Relaxed surfaces of AlTe (P-3m1)

Miller indices refer to the conventional cell with roughly a = 4.1 Å, c = 8.3 Å. A slab's termination, or an adsorbate's site, needn't be the most stable one. Unless it was free, the lattice is the bulk crystal's, which may come from another functional.

A (0001) slab (4 Al and 4 Te atoms), relaxed in r2SCAN+rVV10:
8
Lattice="4.1008 0 0 -2.0504 3.5514 0 0 0 27.9459" pbc="T T F"
Te 2.05 1.184 7.175
Al 0 0 8.422
Al 0 0 10.969
Te 0 2.368 12.217
Te 2.05 1.184 15.728
Al 0 0 16.977
Al 0 0 19.523
Te 0 2.368 20.771
